Relaxed structures: Fe(110) on ZnGa2O4(001) (spinel structure)

The metal film is strained to fit the substrate, and the learned potential PET-MAD placed it. DFT then relaxed the substrate's upper half and the film's two nearest planes, with the rest of the film rigid.

The substrate's slab alone (16 Ga, 32 O and 8 Zn atoms), relaxed in r2SCAN+rVV10:
56
Lattice="5.8736 5.8736 0 -5.8736 5.8736 0 0 0 25.5757" pbc="T T F"
O 2.925 5.505 5.52
Zn 2.903 7.26 5.5
O -0.064 3.116 5.792
O 0.06 5.662 5.837
O 0.049 8.982 5.816
O -0.075 11.529 5.812
O -2.947 3.091 5.965
O 2.936 3.104 6.032
Ga 1.412 4.307 5.982
Ga -1.386 4.456 6.042
O -2.939 5.584 6.001
Ga -1.425 10.181 5.978
Ga 1.374 10.328 6.044
Zn -0.024 1.449 6.78
Zn -0.017 7.323 6.826
O 1.624 4.416 7.949
Ga -2.933 5.865 7.937
Ga -2.932 8.774 7.93
O -4.261 4.379 7.982
O -1.622 4.367 7.987
O 4.241 4.427 7.955
O -4.289 7.319 7.998
O -1.61 7.319 8.068
O 1.628 7.296 8.074
O 4.234 7.297 8.084
Ga 2.927 8.798 8.084
Ga 2.926 5.813 8.22
Zn 0 4.405 9.057
Zn 0 10.279 9.057
Ga 1.426 1.458 9.945
O -2.957 6.033 10.037
Ga -1.459 7.331 10.001
O -2.957 8.64 10.028
O 2.923 8.671 10.043
O -0.002 0.15 10.132
O 0.01 2.779 10.127
O -0.015 6.021 10.135
O 2.923 5.991 10.112
O -0.027 8.655 10.131
Ga 1.474 7.348 10.172
Ga 4.376 7.348 10.165
Zn -2.949 4.395 11.278
Zn 2.924 4.38 11.32
O -1.265 1.468 12.09
Ga -0.094 3 12.081
Ga 0.076 5.792 12.075
Ga 5.778 5.802 12.076
O 1.23 7.342 12.1
Ga 0.072 8.881 12.081
O -1.239 7.335 12.218
O 1.194 1.461 12.252
O 1.26 4.33 12.306
O -1.286 4.466 12.279
O -1.282 10.204 12.304
O 1.267 10.344 12.283
Zn -2.958 7.316 12.574

The substrate's slab alone (16 Ga, 32 O and 8 Zn atoms), relaxed in r2SCAN+rVV10:
56
Lattice="5.8736 5.8736 0 -5.8736 5.8736 0 0 0 25.5757" pbc="T T F"
O 2.925 5.505 5.52
Zn 2.903 7.26 5.5
O -0.064 3.116 5.792
O 0.06 5.662 5.837
O 0.049 8.982 5.816
O -0.075 11.529 5.812
O -2.947 3.091 5.965
O 2.936 3.104 6.032
Ga 1.412 4.307 5.982
Ga -1.386 4.456 6.042
O -2.939 5.584 6.001
Ga -1.425 10.181 5.978
Ga 1.374 10.328 6.044
Zn -0.024 1.449 6.78
Zn -0.017 7.323 6.826
O 1.624 4.416 7.949
Ga -2.933 5.865 7.937
Ga -2.932 8.774 7.93
O -4.261 4.379 7.982
O -1.622 4.367 7.987
O 4.241 4.427 7.955
O -4.289 7.319 7.998
O -1.61 7.319 8.068
O 1.628 7.296 8.074
O 4.234 7.297 8.084
Ga 2.927 8.798 8.084
Ga 2.926 5.813 8.22
Zn 0 4.405 9.057
Zn 0 10.279 9.057
Ga 1.408 1.458 9.888
O -2.983 6.033 10.035
Ga -1.482 7.332 10.025
O -2.982 8.639 10.025
O 2.913 8.669 10.041
O -0.027 6.018 10.128
O 2.913 5.989 10.11
O -0.038 8.656 10.123
O 0.011 0.156 10.162
O 0.023 2.772 10.156
Ga 1.459 7.345 10.172
Ga 4.369 7.347 10.179
Zn -2.956 4.388 11.283
Zn 2.917 4.381 11.328
O -1.302 1.468 12.076
Ga -0.098 2.98 12.132
Ga 0.049 5.779 12.065
Ga 5.775 5.818 12.128
O -1.316 7.332 12.142
O 1.178 7.34 12.107
Ga 0.05 8.893 12.067
O 1.25 4.33 12.296
O -1.296 4.454 12.293
O -1.29 10.215 12.316
O 1.257 10.339 12.272
O 1.097 1.456 12.596
Zn -3.021 7.306 12.61

The strained film alone (48 Fe atoms), relaxed in r2SCAN+rVV10:
48
Lattice="5.8736 5.8736 0 -5.8736 5.8736 0 0 0 25.5757" pbc="T T F"
Fe 0.446 0.841 14.886
Fe -1.512 2.799 14.886
Fe 0.936 3.288 14.886
Fe 3.383 3.778 14.886
Fe -3.469 4.757 14.886
Fe -1.022 5.246 14.886
Fe 1.425 5.736 14.886
Fe 3.873 6.225 14.886
Fe -2.98 7.204 14.886
Fe -0.533 7.693 14.886
Fe 1.915 8.183 14.886
Fe -0.043 10.141 14.886
Fe -0.53 1.822 16.904
Fe 1.917 2.312 16.904
Fe -2.488 3.78 16.904
Fe -0.041 4.27 16.904
Fe 2.407 4.759 16.904
Fe 4.854 5.249 16.904
Fe -4.446 5.738 16.904
Fe -1.999 6.228 16.904
Fe 0.449 6.717 16.904
Fe 2.896 7.207 16.904
Fe -1.509 8.675 16.904
Fe 0.938 9.164 16.904
Fe 0.434 0.828 18.944
Fe -1.524 2.786 18.944
Fe 0.923 3.275 18.944
Fe 3.37 3.765 18.944
Fe -3.482 4.744 18.944
Fe -1.035 5.233 18.944
Fe 1.413 5.723 18.944
Fe 3.86 6.212 18.944
Fe -2.993 7.191 18.944
Fe -0.545 7.681 18.944
Fe 1.902 8.17 18.944
Fe -0.056 10.128 18.944
Fe -0.545 1.807 20.963
Fe 1.902 2.296 20.963
Fe -2.503 3.765 20.963
Fe -0.056 4.254 20.963
Fe 2.391 4.744 20.963
Fe 4.839 5.233 20.963
Fe -4.461 5.723 20.963
Fe -2.014 6.212 20.963
Fe 0.434 6.702 20.963
Fe 2.881 7.191 20.963
Fe -1.524 8.66 20.963
Fe 0.923 9.149 20.963
